Relaxed surfaces of GeAs2Zn3S2 (P-4m2)

Miller indices refer to the conventional cell with roughly a = 3.9 Å, c = 11.0 Å. A slab's termination, or an adsorbate's site, needn't be the most stable one. Unless it was free, the lattice is the bulk crystal's, which may come from another functional.

A (114) slab (12 As, 6 Ge, 12 S and 18 Zn atoms), relaxed in r2SCAN:
48
Lattice="5.5288 0 0 0 15.6101 0 0 0 23.8679" pbc="T T F"
As 4.199 9.771 6.711
As 3.9 5.903 6.773
S 4.145 1.814 6.961
S 4.234 13.587 7.082
Zn 5.045 3.869 7.38
Ge 5.228 7.826 7.45
Zn 5.382 11.667 7.572
Zn 5.243 15.538 7.577
Zn 2.786 1.834 8.84
As 1.371 3.806 8.908
Zn 2.992 9.79 8.898
Ge 2.772 5.805 8.962
Zn 2.892 13.588 8.959
S 1.482 15.493 9.032
As 1.476 7.862 9.054
S 1.556 11.669 9.108
As 4.16 1.856 10.868
S 4.241 9.763 10.949
S 4.25 13.548 10.926
Zn 0.051 15.497 10.939
Ge 0.041 3.851 10.968
As 4.204 5.874 10.966
Zn 0.125 11.645 11.01
Zn 0.084 7.862 11.064
Zn 2.849 13.512 12.804
Ge 2.805 1.913 12.899
Zn 2.815 5.877 12.929
S 1.485 7.826 12.942
Zn 2.889 9.729 12.858
S 1.476 11.611 12.919
As 1.44 15.501 12.902
As 1.396 3.908 12.999
S 4.247 5.881 14.836
S 4.321 9.705 14.76
As 4.241 13.512 14.814
Zn 0.128 7.786 14.909
Ge 0.008 15.569 14.905
As 4.135 1.958 14.959
Zn 0.021 3.93 15.028
Zn 0.228 11.585 14.97
Zn 2.479 5.836 16.291
Zn 2.617 9.707 16.296
Ge 2.463 13.548 16.418
Zn 2.281 1.895 16.488
S 1.469 7.787 16.786
S 1.381 3.95 16.906
As 1.135 15.471 17.095
As 1.435 11.604 17.157

A (001) slab (4 As, 2 Ge, 4 S and 6 Zn atoms), relaxed in r2SCAN with the first 6 atoms held:
16
Lattice="5.5288 0 0 0 5.5288 0 0 0 24.9585" pbc="T T F"
S 1.382 1.382 10.912
S 4.147 4.147 10.912
Zn 2.764 0 12.237
Zn 0 2.764 12.237
As 4.147 1.382 13.648
As 1.382 4.147 13.648
Zn 2.764 0 8.052
S 4.263 1.498 8.237
S 1.266 4.031 8.237
Zn 0 0 9.581
Zn 2.764 2.764 9.581
Ge 0 0 15.127
Ge 2.764 2.764 15.127
As 1.605 1.159 16.653
As 3.923 4.37 16.653
Zn 0 2.764 16.966

A (100) slab (6 As, 3 Ge, 6 S and 9 Zn atoms), relaxed in r2SCAN with the first 8 atoms held:
24
Lattice="3.9094 0 0 0 11.0185 0 0 0 23.7136" pbc="T T F"
Ge 0 0 10.879
As 1.955 1.464 10.879
Zn 0 5.509 10.879
S 1.955 6.818 10.879
Zn 1.955 2.876 12.834
S 0 4.201 12.834
Zn 1.955 8.143 12.834
As 0 9.554 12.834
As 1.955 1.488 6.597
S 1.955 6.887 6.939
Ge 0 0.276 7.291
Zn 0 5.876 7.477
Zn 1.955 2.768 8.829
S 0 4.118 8.926
Zn 1.955 8.141 8.904
As 0 9.568 8.933
S 1.955 6.756 14.704
As 1.955 1.447 14.82
Zn 0 5.468 14.85
Ge 0 10.979 14.87
Zn 1.955 8.504 16.188
Zn 1.955 3.213 16.441
S 0 4.305 16.846
As 0 9.736 16.912

A (101) slab (6 As, 3 Ge, 6 S and 9 Zn atoms), relaxed in r2SCAN with the first 8 atoms held:
24
Lattice="3.9094 0 0 0 11.6915 0 0 0 24.4691" pbc="T T F"
Zn 1.955 0.749 10.654
S 0 1.998 11.097
Ge 0 9.077 11.535
As 1.955 10.457 12.025
Zn 1.955 5.713 12.416
As 0 7.043 12.888
Zn 0 2.578 13.377
S 1.955 3.811 13.815
S 0 3.383 7.345
Zn 1.955 2.208 7.447
Ge 0 10.339 7.579
As 1.955 11.646 8.297
As 0 8.423 9.149
Zn 1.955 7.103 9.264
Zn 0 3.835 9.612
S 1.955 5.034 10.153
Zn 1.955 11.033 14.458
S 0 0.644 14.693
Ge 0 7.785 15.256
As 1.955 9.109 15.929
Zn 1.955 4.526 16.106
Zn 0 1.86 16.651
As 0 5.953 16.807
S 1.955 2.619 17.473
